Relaxed structures: P63/mmc InGaO3(11-20) on Imma Zn2SnO4(001) [spinel (100)]

1 cell of InGaO3(11-20) on 2 of Zn2SnO4(001), with [1-100] along [100]; the film is strained by +4.0% and +3.7% in the plane and −3.0% along its normal. The learned potential PET-MAD placed the film on the substrate, for up to three pairs of terminations. DFT then relaxed up to 6 Å on each side of the interface, with the rest of the substrate held and the rest of the film rigid, and the same atoms of each slab alone.

The strained slab of P63/mmc InGaO3(11-20) alone (22 Ga, 22 In and 66 O atoms), relaxed in r2SCAN+rVV10:
110
Lattice="5.9844 0 0 0 12.4719 0 0 0 30.24" pbc="T T F"
O 0.185 0.291 7.127
O 4.083 1.882 7.071
O 1.63 4.246 7.121
O 5.801 6.527 7.127
O 1.903 8.118 7.072
O 4.356 10.482 7.122
In 0.003 2.778 7.254
Ga 1.613 6.181 7.32
In 5.983 9.015 7.254
Ga 4.372 12.417 7.32
In 2.99 3.158 8.576
O 4.928 4.158 8.624
In 2.996 9.394 8.575
O 1.058 10.395 8.624
O 2.951 6.134 8.686
Ga 4.869 6.188 8.679
Ga 1.117 12.424 8.679
O 3.035 12.37 8.686
O 1.173 2.01 8.841
O 4.814 8.246 8.84
Ga 4.008 0.004 10.33
O 4.043 2.009 10.276
In 0.017 3.154 10.325
O 1.979 4.223 10.316
O 0.015 6.178 10.264
Ga 1.978 6.24 10.33
O 1.942 8.245 10.276
In 5.968 9.39 10.325
O 4.006 10.459 10.316
O 5.971 12.414 10.263
O 1.01 2.024 11.898
In 2.993 3.112 11.897
O 4.975 4.2 11.897
O 3.067 6.229 11.898
Ga 5.021 6.23 11.898
O 4.976 8.26 11.898
In 2.991 9.348 11.897
O 1.01 10.436 11.897
Ga 0.965 12.466 11.897
O 2.919 12.466 11.898
O 4.002 2.024 13.509
In 0.001 3.112 13.508
O 1.983 4.2 13.508
O 0.075 6.229 13.509
Ga 2.028 6.23 13.509
O 1.983 8.26 13.509
In 5.984 9.348 13.508
O 4.002 10.436 13.508
Ga 3.958 12.466 13.508
O 5.911 12.466 13.509
O 1.01 2.024 15.12
In 2.993 3.112 15.119
O 4.975 4.2 15.119
O 3.067 6.229 15.12
Ga 5.021 6.23 15.12
O 4.976 8.26 15.12
In 2.991 9.348 15.12
O 1.01 10.436 15.12
Ga 0.965 12.466 15.12
O 2.919 12.466 15.12
O 4.002 2.024 16.731
In 0.001 3.112 16.73
O 1.983 4.2 16.73
O 0.075 6.229 16.731
Ga 2.028 6.23 16.731
O 1.983 8.26 16.731
In 5.984 9.348 16.731
O 4.002 10.436 16.731
Ga 3.958 12.466 16.731
O 5.911 12.466 16.731
O 1.01 2.024 18.342
In 2.993 3.112 18.341
O 4.975 4.2 18.341
O 3.067 6.229 18.342
Ga 5.021 6.23 18.342
O 4.976 8.26 18.342
In 2.991 9.348 18.342
O 1.01 10.436 18.342
Ga 0.965 12.466 18.342
O 2.919 12.466 18.342
Ga 4.011 0.004 19.91
In 0.018 3.158 19.915
O 1.981 4.218 19.924
Ga 1.976 6.24 19.91
In 5.967 9.393 19.915
O 4.005 10.453 19.924
O 4.047 2.016 19.963
O 0.015 6.172 19.975
O 1.94 8.251 19.963
O 5.971 12.41 19.975
O 1.175 2.009 21.388
O 4.812 8.243 21.389
O 4.926 4.153 21.62
O 2.947 6.136 21.554
Ga 4.869 6.183 21.561
O 1.062 10.39 21.618
Ga 1.118 12.419 21.561
O 3.038 12.374 21.553
In 2.987 3.152 21.67
In 2.998 9.384 21.67
Ga 1.616 6.175 22.928
Ga 4.37 12.411 22.928
In 0.001 2.754 22.989
In 0.001 8.992 22.988
O 0.186 0.315 23.114
O 1.621 4.237 23.115
O 5.8 6.548 23.116
O 4.364 10.473 23.117
O 4.069 1.881 23.19
O 1.916 8.117 23.187

The interface (22 Ga, 22 In, 162 O, 24 Sn and 48 Zn atoms), relaxed in r2SCAN+rVV10:
278
Lattice="5.9844 0 0 0 12.4719 0 0 0 56" pbc="T T F"
O 1.336 4.676 6.8
O 4.644 4.676 6.797
O 1.336 10.912 6.8
O 4.644 10.912 6.797
O 1.316 1.557 6.863
O 4.663 1.557 6.862
O 1.316 7.793 6.863
O 4.663 7.793 6.862
Sn 5.982 3.121 7.009
Sn 5.983 6.23 7.009
Sn 5.982 9.357 7.009
Sn 5.983 12.466 7.009
Zn 2.992 4.674 7.977
Zn 2.992 10.91 7.977
O 5.979 0.104 9.016
Zn 1.52 1.557 9.009
Zn 4.455 1.558 9.004
O 5.981 3.012 9.016
O 5.979 6.34 9.016
Zn 1.52 7.793 9.009
Zn 4.455 7.794 9.004
O 5.981 9.248 9.016
O 2.989 0.082 9.13
O 2.988 3.032 9.131
O 2.989 6.318 9.13
O 2.988 9.268 9.131
Zn -0.001 4.676 10.042
Zn -0.001 10.912 10.042
Sn 2.992 -0.001 11.181
O 1.601 1.558 11.176
O 4.383 1.558 11.178
Sn 2.993 3.117 11.181
O 1.602 4.675 11.222
O 4.38 4.677 11.222
Sn 2.992 6.235 11.181
O 1.601 7.794 11.176
O 4.383 7.794 11.178
Sn 2.993 9.353 11.181
O 1.602 10.911 11.222
O 4.38 10.912 11.222
Zn 0 1.559 12.405
Zn 0 7.795 12.405
O 2.992 3.224 13.221
O 2.992 6.13 13.221
O 2.992 9.46 13.221
O 2.992 12.366 13.221
Zn 1.496 4.677 13.348
Zn 4.488 4.677 13.348
Zn 1.496 10.913 13.348
Zn 4.488 10.913 13.348
O 0 3.224 13.475
O 0 6.13 13.475
O 0 9.46 13.475
O 0 12.366 13.475
Zn 2.992 1.559 14.291
Zn 2.992 7.795 14.291
Sn 0 0 15.513
O 1.399 1.559 15.519
O 4.585 1.559 15.519
Sn 0 3.118 15.513
O 1.399 4.677 15.507
O 4.585 4.677 15.507
Sn 0 6.236 15.513
O 1.399 7.795 15.519
O 4.585 7.795 15.519
Sn 0 9.354 15.513
O 1.399 10.913 15.507
O 4.585 10.913 15.507
Zn 2.992 4.677 16.735
Zn 2.992 10.913 16.735
O 0 0.106 17.551
O 0 3.013 17.551
O 0 6.341 17.551
O 0 9.248 17.551
Zn 1.496 1.559 17.678
Zn 4.488 1.559 17.678
Zn 1.496 7.795 17.678
Zn 4.488 7.795 17.678
O 2.992 0.106 17.805
O 2.992 3.013 17.805
O 2.992 6.341 17.805
O 2.992 9.248 17.805
Zn 0 4.677 18.621
Zn 0 10.913 18.621
Sn 2.992 0 19.843
O 1.593 1.559 19.837
O 4.391 1.559 19.837
Sn 2.992 3.118 19.843
O 1.593 4.677 19.849
O 4.391 4.677 19.849
Sn 2.992 6.236 19.843
O 1.593 7.795 19.837
O 4.391 7.795 19.837
Sn 2.992 9.354 19.843
O 1.593 10.913 19.849
O 4.391 10.913 19.849
Zn 0 1.559 21.065
Zn 0 7.795 21.065
O 2.992 3.224 21.881
O 2.992 6.13 21.881
O 2.992 9.46 21.881
O 2.992 12.366 21.881
Zn 1.496 4.677 22.008
Zn 4.488 4.677 22.008
Zn 1.496 10.913 22.008
Zn 4.488 10.913 22.008
O 0 3.224 22.135
O 0 6.13 22.135
O 0 9.46 22.135
O 0 12.366 22.135
Zn 2.992 1.559 22.951
Zn 2.992 7.795 22.951
Sn 0 0 24.173
O 1.399 1.559 24.178
O 4.585 1.559 24.178
Sn 0 3.118 24.173
O 1.399 4.677 24.167
O 4.585 4.677 24.167
Sn 0 6.236 24.173
O 1.399 7.795 24.178
O 4.585 7.795 24.178
Sn 0 9.354 24.173
O 1.399 10.913 24.167
O 4.585 10.913 24.167
Zn 2.992 4.677 25.395
Zn 2.992 10.913 25.395
O 5.979 0.11 26.204
O 0.003 3.001 26.206
O 0.005 6.345 26.204
O 5.981 9.236 26.206
Zn 1.492 1.539 26.342
Zn 4.488 1.543 26.334
Zn 1.496 7.779 26.334
Zn 4.493 7.775 26.343
O 2.999 2.986 26.413
O 2.986 9.222 26.413
O 2.987 0.107 26.475
O 2.997 6.343 26.475
Zn 0.024 4.677 27.265
Zn 5.961 10.913 27.265
Sn 2.988 3.147 28.428
O 1.617 4.666 28.442
Sn 2.997 9.383 28.428
O 4.367 10.902 28.442
O 1.611 1.569 28.538
O 4.373 1.569 28.538
O 4.404 4.68 28.451
Sn 2.974 6.221 28.521
O 1.611 7.806 28.538
O 4.373 7.805 28.539
O 1.58 10.916 28.451
Sn 3.01 12.457 28.521
Zn 0.008 1.384 29.794
Zn 5.977 7.62 29.795
O 3.095 3.386 30.461
O 2.889 9.622 30.461
Zn 4.723 4.664 30.551
O 0.157 5.917 30.647
O 3.107 6.145 30.582
Zn 1.261 10.9 30.551
O 5.827 12.153 30.646
O 2.878 12.381 30.582
Zn 1.526 4.581 30.938
Zn 4.459 10.817 30.938
O 0.043 2.98 31.068
O 5.942 9.216 31.068
Zn 3.081 1.673 31.208
Zn 2.904 7.909 31.208
O 3.73 1.767 33.005
O 1.97 4.371 32.97
O 2.256 8.003 33.005
O 4.014 10.607 32.97
In 5.878 2.568 33.084
In 0.107 8.804 33.085
O 5.874 0.342 33.375
Ga 1.894 6.156 33.37
O 0.111 6.577 33.375
Ga 4.091 12.392 33.37
O 4.972 4.076 34.493
O 1.014 10.312 34.493
In 2.954 3.224 34.584
In 3.032 9.46 34.584
O 1.141 2.089 34.734
Ga 4.973 6.131 34.724
O 4.844 8.326 34.734
Ga 1.012 12.367 34.724
O 3.104 6.112 34.834
O 2.881 12.348 34.834
O 4.036 2.015 36.248
O 1.95 8.251 36.248
In 0.012 3.127 36.277
O 1.961 4.223 36.319
O 0.039 6.175 36.304
In 5.974 9.363 36.278
O 4.025 10.458 36.319
O 5.947 12.41 36.305
Ga 3.989 0.013 36.361
Ga 1.996 6.249 36.361
O 1.01 2.014 37.901
In 2.994 3.102 37.901
O 4.975 4.189 37.901
O 3.067 6.219 37.901
Ga 5.021 6.22 37.901
O 4.976 8.249 37.902
In 2.991 9.337 37.901
O 1.01 10.425 37.901
Ga 0.966 12.456 37.901
O 2.919 12.455 37.901
O 4.002 2.014 39.513
In 0.001 3.102 39.512
O 1.983 4.189 39.512
O 0.075 6.219 39.513
Ga 2.028 6.22 39.513
O 1.984 8.249 39.513
In 5.984 9.337 39.512
O 4.002 10.425 39.512
Ga 3.958 12.456 39.512
O 5.911 12.455 39.513
O 1.01 2.014 41.124
In 2.994 3.102 41.123
O 4.975 4.189 41.123
O 3.067 6.219 41.124
Ga 5.021 6.22 41.124
O 4.976 8.249 41.124
In 2.991 9.337 41.123
O 1.01 10.425 41.123
Ga 0.966 12.456 41.123
O 2.919 12.455 41.124
O 4.002 2.014 42.735
In 0.001 3.102 42.734
O 1.983 4.189 42.734
O 0.075 6.219 42.735
Ga 2.028 6.22 42.735
O 1.984 8.249 42.735
In 5.984 9.337 42.735
O 4.002 10.425 42.734
Ga 3.958 12.456 42.734
O 5.911 12.455 42.735
O 1.01 2.014 44.346
In 2.994 3.102 44.345
O 4.975 4.189 44.345
O 3.067 6.219 44.346
Ga 5.021 6.22 44.346
O 4.976 8.249 44.346
In 2.991 9.337 44.346
O 1.01 10.425 44.346
Ga 0.966 12.456 44.346
O 2.919 12.455 44.346
In 0.018 3.148 45.919
O 1.981 4.208 45.927
Ga 1.976 6.229 45.914
In 5.967 9.383 45.919
O 4.005 10.443 45.928
Ga 4.011 12.465 45.913
O 4.047 2.006 45.967
O 0.015 6.162 45.979
O 1.94 8.241 45.967
O 5.971 12.399 45.979
O 1.175 1.998 47.392
O 4.812 8.232 47.393
O 4.926 4.143 47.624
O 2.947 6.126 47.558
Ga 4.869 6.172 47.565
O 1.062 10.38 47.622
Ga 1.118 12.409 47.565
O 3.038 12.363 47.557
In 2.988 3.142 47.674
In 2.998 9.373 47.673
Ga 1.616 6.164 48.932
Ga 4.37 12.401 48.932
In 0.001 2.744 48.993
In 0.001 8.982 48.992
O 0.186 0.305 49.118
O 1.621 4.226 49.119
O 5.8 6.537 49.12
O 4.365 10.463 49.121
O 4.07 1.87 49.194
O 1.916 8.106 49.191
